Crystal record: Zr2IrAu (Pmc21)

Zr2IrAu was built from Zr2CoPt (Pmc21; itself a constructed crystal) by replacing Co by Ni, then replacing Pt by Au, then replacing Ni by Ir.

We optimised the atoms and lattice with plane-wave r2SCAN in our DFT code, keeping the symmetry. For comparison we relaxed it with the hybrid HSE06 (our DFT code), PBEsol (our DFT code) and the machine-learned potential PET-OMat-S.

Computing times, on virtual CPUs of a shared AMD EPYC server
Method | k-points | One run
r2SCAN (our DFT code) | 10×7×6 | 3.3 min on 1 CPU
r2SCAN (VASP) | 10×7×6 | not given
PBEsol (our DFT code) | 10×7×6 | 1.8 min on 1 CPU
r2SCAN (our DFT code, second run) | 10×7×6 | 5.3 min on 2 CPUs
TASK (VASP) | 10×7×6 | not given
HSE06 (our DFT code) | 8×6×5 | 73 s on 6 CPUs
PET-OMat-S | n/a | under 1 s on 1 CPU
One run is the wall time to compute the 8-atom cell from scratch, at fixed geometry with those k-points, plus any analysis of its bands, orbitals and charges, which differs between methods.

HSE06 tends to make a metal's bands too wide and its moments too large, so a GGA is often nearer to measurement. The density of states is a broadened average over interpolated bands, and can be 20% or more from the value at the Fermi level itself.

data_Zr2IrAu
_symmetry_space_group_name_H-M 'Pmc21'
_symmetry_Int_Tables_number 26
_cell_length_a 4.403
_cell_length_b 5.57
_cell_length_c 6.339
_cell_angle_alpha 90
_cell_angle_beta 90
_cell_angle_gamma 90
loop_
_atom_site_label
_atom_site_fract_x
_atom_site_fract_y
_atom_site_fract_z
Ir1 0 0.5901 0.1312
Zr1 0 0.136 0.0014
Zr2 0.5 0.4086 0.3487
Au1 0.5 0.0838 0.7117

Formation energy (eV/atom): r2SCAN gives −0.817, HSE06 gives −0.828, PBEsol gives −0.739, PET-OMat-S gives −0.758
Volume per atom (Å³): r2SCAN gives 19.43, HSE06 gives 19.25, PBEsol gives 18.94, PET-OMat-S gives 19.60
Bulk modulus (GPa): PET-OMat-S gives 144
Density of states at E_F (states/eV per atom): r2SCAN gives 0.57, HSE06 gives 0.43, PBEsol gives 0.61

It has no band gap in r2SCAN. It has none in HSE06 either.

At 0 K, PET-OMat-S finds no imaginary vibration in a supercell of 64 atoms.